Relaxed structures from a DFT study of gaseous RuF4; name: ruthenium tetrafluoride

They can include metastable forms and fragments. An ion may have rearranged or come apart. Learned potentials proposed many of the starting structures.

The cation of RuF4 (4 F and 1 Ru atoms, charge +1, doublet), relaxed in ωB97X-D3(BJ):
5
pbc="F F F"
Ru 0.003 0.003 -0.003
F -0.525 1.311 -1.045
F -0.762 0.331 1.543
F 1.722 -0.15 0.311
F -0.438 -1.495 -0.806

The anion of RuF4 (4 F and 1 Ru atoms, charge -1, quartet), relaxed in ωB97X-D3(BJ):
5
pbc="F F F"
Ru 0 0 0
F -1.461 0.9 -0.799
F -0.036 1.22 1.448
F 1.462 -0.9 0.799
F 0.035 -1.22 -1.448
